Relaxed surfaces of Hf3AlN (Cmcm)

Miller indices refer to the conventional cell with roughly a = 3.3 Å, b = 11.3 Å, c = 8.8 Å. A slab's termination, or an adsorbate's site, needn't be the most stable one. Unless it was free, the lattice is the bulk crystal's, which may come from another functional.

A (010) slab with Hf6N2 beyond the crystal's formula (2 Al, 12 Hf and 4 N atoms), relaxed in r2SCAN:
18
Lattice="3.308 0 0 0 8.8557 0 0 0 23.5905" pbc="T T F"
Hf 0 4.967 7.613
Hf 0 8.316 7.613
Hf 1.654 2.214 8.428
N 1.654 4.456 8.928
N 1.654 8.827 8.928
Hf 1.654 6.642 9.552
Hf 0 0.395 10.41
Hf 0 4.032 10.41
Al 1.654 2.214 11.78
Al 0 6.642 11.811
Hf 1.654 4.823 13.181
Hf 1.654 8.46 13.181
Hf 0 2.214 14.038
N 0 0.028 14.662
N 0 4.4 14.662
Hf 0 6.642 15.162
Hf 1.654 0.539 15.978
Hf 1.654 3.889 15.978

A (010) slab with Hf6N2 beyond the crystal's formula (6 Al, 24 Hf and 8 N atoms), relaxed in r2SCAN:
38
Lattice="3.308 0 0 0 17.7114 0 0 0 26.4171" pbc="T T F"
Al 0 15.526 7.467
Hf 1.654 13.698 8.907
Hf 1.654 17.328 8.936
Hf 1.654 8.284 9.039
Hf 1.654 4.966 9.067
Hf 0 2.247 9.934
Hf 0 11.035 9.89
N 0 0.035 10.35
N 0 8.802 10.344
N 0 13.26 10.304
N 0 4.466 10.389
Hf 0 15.504 10.831
Hf 0 6.636 11.003
Hf 1.654 0.395 11.844
Hf 1.654 9.23 11.842
Hf 1.654 12.902 11.797
Hf 1.654 4.041 11.885
Al 1.654 15.504 13.147
Al 0 11.077 13.153
Al 0 2.208 13.27
Al 1.654 6.635 13.264
Hf 0 13.67 14.532
Hf 0 4.809 14.62
Hf 0 8.482 14.575
Hf 0 17.317 14.573
Hf 1.654 11.076 15.414
Hf 1.654 2.208 15.587
N 1.654 13.245 16.028
N 1.654 4.451 16.113
N 1.654 8.909 16.073
N 1.654 17.676 16.067
Hf 1.654 6.677 16.527
Hf 1.654 15.465 16.483
Hf 0 9.427 17.378
Hf 0 12.745 17.35
Hf 0 0.383 17.481
Hf 0 4.014 17.51
Al 1.654 2.186 18.95

A (010) slab (4 Al, 12 Hf and 4 N atoms), relaxed in r2SCAN:
20
Lattice="3.308 0 0 0 8.8557 0 0 0 26.4171" pbc="T T F"
Al 0 6.642 7.483
Hf 1.654 4.835 8.942
Hf 1.654 8.449 8.942
Hf 0 2.214 9.979
N 0 0.008 10.349
N 0 4.419 10.349
Hf 0 6.642 10.861
Hf 1.654 0.368 11.854
Hf 1.654 4.06 11.854
Al 0 2.214 13.229
Al 1.654 6.642 13.188
Hf 0 4.796 14.563
Hf 0 8.488 14.563
Hf 1.654 2.214 15.557
N 1.654 4.436 16.068
N 1.654 8.847 16.068
Hf 1.654 6.642 16.438
Hf 0 0.407 17.475
Hf 0 4.021 17.475
Al 1.654 2.214 18.934

A (010) slab with Al2 beyond the crystal's formula (10 Al, 24 Hf and 8 N atoms), relaxed in r2SCAN:
42
Lattice="3.308 0 0 0 17.7114 0 0 0 26.4171" pbc="T T F"
Al 0 6.763 7.483
Al 0 15.371 7.496
Al 1.654 2.2 7.704
Hf 1.654 4.867 8.882
Hf 1.654 8.525 8.946
Hf 1.654 17.25 8.911
Hf 1.654 13.629 8.975
Hf 0 2.202 9.902
Hf 0 11.081 10.014
N 0 4.444 10.307
N 0 17.683 10.336
N 0 8.889 10.372
N 0 13.261 10.406
Hf 0 6.667 10.841
Hf 0 15.471 10.885
Hf 1.654 0.35 11.826
Hf 1.654 4.066 11.797
Hf 1.654 9.229 11.866
Hf 1.654 12.923 11.898
Al 0 2.209 13.201
Al 1.654 6.638 13.161
Al 1.654 15.503 13.216
Al 0 11.074 13.256
Hf 0 4.788 14.519
Hf 0 8.482 14.551
Hf 0 13.645 14.62
Hf 0 17.361 14.591
Hf 1.654 2.24 15.532
Hf 1.654 11.045 15.576
N 1.654 4.451 16.011
N 1.654 8.822 16.045
N 1.654 0.028 16.081
N 1.654 13.267 16.11
Hf 1.654 6.631 16.403
Hf 1.654 15.509 16.515
Hf 0 4.083 17.442
Hf 0 0.461 17.506
Hf 0 9.186 17.471
Hf 0 12.844 17.535
Al 0 15.511 18.713
Al 1.654 2.34 18.921
Al 1.654 10.949 18.934

A (010) slab with Al2 beyond the crystal's formula (6 Al, 12 Hf and 4 N atoms), relaxed in r2SCAN:
22
Lattice="3.308 0 0 0 8.8557 0 0 0 26.4171" pbc="T T F"
Al 0 6.642 7.49
Al 1.654 2.214 7.727
Hf 1.654 4.838 8.921
Hf 1.654 8.446 8.921
Hf 0 2.214 9.936
N 0 -0.001 10.358
N 0 4.428 10.358
Hf 0 6.642 10.878
Hf 1.654 0.356 11.839
Hf 1.654 4.072 11.839
Al 0 2.214 13.223
Al 1.654 6.642 13.194
Hf 0 4.783 14.578
Hf 0 8.5 14.578
Hf 1.654 2.214 15.539
N 1.654 0.001 16.059
N 1.654 4.427 16.059
Hf 1.654 6.642 16.481
Hf 0 0.41 17.496
Hf 0 4.018 17.496
Al 0 6.642 18.69
Al 1.654 2.214 18.927

A (010) slab with Al2Hf2 beyond the crystal's formula (10 Al, 26 Hf and 8 N atoms), relaxed in r2SCAN:
44
Lattice="3.308 0 0 0 17.7114 0 0 0 29.1003" pbc="T T F"
Hf 0 9.376 7.742
Al 0 6.65 8.813
Al 1.654 11.346 8.844
Al 1.654 1.993 8.996
Hf 1.654 8.604 10.144
Hf 1.654 4.746 10.18
Hf 1.654 13.832 10.442
Hf 1.654 17.151 10.389
Hf 0 2.149 11.233
Hf 0 11.123 11.174
N 0 4.41 11.597
N 0 8.916 11.704
N 0 17.633 11.717
N 0 13.312 11.769
Hf 0 6.664 12.099
Hf 0 15.483 12.401
Hf 1.654 4.084 13.088
Hf 1.654 9.253 13.136
Hf 1.654 0.339 13.202
Hf 1.654 12.87 13.249
Al 1.654 6.679 14.423
Al 0 2.245 14.451
Al 1.654 15.466 14.649
Al 0 11.032 14.677
Hf 0 4.841 15.851
Hf 0 17.372 15.898
Hf 0 8.459 15.965
Hf 0 13.628 16.012
Hf 1.654 2.229 16.7
Hf 1.654 11.047 17.001
N 1.654 4.399 17.331
N 1.654 0.078 17.383
N 1.654 8.795 17.396
N 1.654 13.302 17.503
Hf 1.654 6.588 17.926
Hf 1.654 15.562 17.867
Hf 0 0.561 18.712
Hf 0 3.879 18.658
Hf 0 12.966 18.92
Hf 0 9.107 18.956
Al 0 15.719 20.105
Al 0 6.365 20.257
Al 1.654 11.061 20.287
Hf 1.654 8.335 21.359

A (010) slab with Al4Hf2 beyond the crystal's formula (12 Al, 26 Hf and 8 N atoms), relaxed in r2SCAN:
46
Lattice="3.308 0 0 0 17.7114 0 0 0 29.1003" pbc="T T F"
Hf 0 9.264 7.728
Al 0 6.593 8.788
Al 1.654 11.201 8.819
Al 0 15.476 8.834
Al 1.654 2.197 9.072
Hf 1.654 8.5 10.172
Hf 1.654 4.806 10.285
Hf 1.654 13.708 10.299
Hf 1.654 17.292 10.276
Hf 0 11.049 11.172
Hf 0 2.205 11.292
N 0 4.435 11.696
N 0 8.854 11.714
N 0 13.25 11.71
N 0 17.693 11.706
Hf 0 6.653 12.204
Hf 0 15.48 12.238
Hf 1.654 9.221 13.148
Hf 1.654 0.35 13.19
Hf 1.654 4.084 13.187
Hf 1.654 12.883 13.182
Al 1.654 6.671 14.508
Al 1.654 15.487 14.544
Al 0 2.225 14.556
Al 0 11.041 14.592
Hf 0 4.829 15.919
Hf 0 13.628 15.914
Hf 0 17.361 15.91
Hf 0 8.49 15.953
Hf 1.654 2.231 16.862
Hf 1.654 11.058 16.897
N 1.654 0.018 17.394
N 1.654 4.462 17.39
N 1.654 8.858 17.386
N 1.654 13.276 17.405
Hf 1.654 15.506 17.808
Hf 1.654 6.662 17.928
Hf 0 0.42 18.824
Hf 0 4.003 18.802
Hf 0 12.905 18.816
Hf 0 9.212 18.928
Al 0 15.515 20.029
Al 1.654 2.235 20.266
Al 0 6.511 20.281
Al 1.654 11.118 20.313
Hf 1.654 8.448 21.372

A (010) slab with Hf2 beyond the crystal's formula (8 Al, 26 Hf and 8 N atoms), relaxed in r2SCAN:
42
Lattice="3.308 0 0 0 17.7114 0 0 0 29.1003" pbc="T T F"
Hf 0 12.836 7.747
Al 1.654 10.84 8.804
Al 0 15.596 8.821
Hf 1.654 13.616 10.137
Hf 1.654 17.411 10.285
Hf 1.654 4.961 10.413
Hf 1.654 8.292 10.371
Hf 0 11.036 11.138
Hf 0 2.263 11.276
N 0 0.05 11.706
N 0 4.474 11.734
N 0 8.808 11.685
N 0 13.265 11.676
Hf 0 15.511 12.141
Hf 0 6.638 12.346
Hf 1.654 12.899 13.109
Hf 1.654 0.398 13.191
Hf 1.654 4.057 13.223
Hf 1.654 9.239 13.171
Al 0 11.073 14.506
Al 1.654 15.487 14.47
Al 0 2.225 14.63
Al 1.654 6.638 14.594
Hf 0 8.472 15.929
Hf 0 13.654 15.877
Hf 0 17.313 15.909
Hf 0 4.812 15.991
Hf 1.654 11.073 16.754
Hf 1.654 2.2 16.96
N 1.654 4.446 17.424
N 1.654 8.903 17.415
N 1.654 13.238 17.367
N 1.654 17.661 17.395
Hf 1.654 15.449 17.824
Hf 1.654 6.676 17.962
Hf 0 9.42 18.729
Hf 0 12.751 18.687
Hf 0 0.3 18.815
Hf 0 4.096 18.963
Al 1.654 2.115 20.28
Al 0 6.872 20.297
Hf 1.654 4.875 21.354

A (010) slab with Al4Hf4 beyond the crystal's formula (12 Al, 28 Hf and 8 N atoms), relaxed in r2SCAN:
48
Lattice="3.308 0 0 0 17.7114 0 0 0 29.1003" pbc="T T F"
Hf 0 9.445 7.676
Hf 0 12.728 7.692
Al 0 6.671 8.744
Al 0 15.478 8.763
Al 1.654 2.196 9.032
Al 1.654 11.083 9.078
Hf 1.654 4.838 10.232
Hf 1.654 8.52 10.192
Hf 1.654 13.638 10.22
Hf 1.654 17.281 10.276
Hf 0 2.205 11.246
Hf 0 11.079 11.291
N 0 4.441 11.643
N 0 8.837 11.733
N 0 17.693 11.685
N 0 13.31 11.767
Hf 0 6.651 12.202
Hf 0 15.487 12.256
Hf 1.654 4.076 13.135
Hf 1.654 0.354 13.178
Hf 1.654 9.209 13.175
Hf 1.654 12.93 13.214
Al 0 2.224 14.534
Al 1.654 6.65 14.507
Al 0 11.062 14.593
Al 1.654 15.487 14.566
Hf 0 4.781 15.887
Hf 0 8.502 15.925
Hf 0 17.357 15.922
Hf 0 13.635 15.966
Hf 1.654 2.224 16.844
Hf 1.654 11.06 16.898
N 1.654 4.402 17.333
N 1.654 0.018 17.416
N 1.654 8.875 17.367
N 1.654 13.27 17.457
Hf 1.654 6.632 17.81
Hf 1.654 15.506 17.855
Hf 0 0.431 18.825
Hf 0 4.073 18.88
Hf 0 9.192 18.908
Hf 0 12.873 18.868
Al 0 6.629 20.022
Al 0 15.515 20.068
Al 1.654 2.233 20.337
Al 1.654 11.04 20.356
Hf 1.654 4.983 21.408
Hf 1.654 8.267 21.424

A (010) slab with Al2Hf6 beyond the crystal's formula (4 Al, 12 Hf and 2 N atoms), relaxed in r2SCAN:
18
Lattice="3.308 0 0 0 8.8557 0 0 0 25.3605" pbc="T T F"
Hf 0 6.642 7.701
Hf 1.654 0.28 8.517
Hf 1.654 4.148 8.517
Al 0 2.214 9.845
Al 1.654 6.642 9.93
Hf 0 4.793 11.192
Hf 0 8.491 11.192
Hf 1.654 2.214 12.181
N 1.654 0 12.68
N 1.654 4.428 12.68
Hf 1.654 6.642 13.179
Hf 0 0.365 14.169
Hf 0 4.063 14.169
Al 1.654 2.214 15.43
Al 0 6.642 15.515
Hf 1.654 4.708 16.843
Hf 1.654 8.576 16.843
Hf 0 2.214 17.66
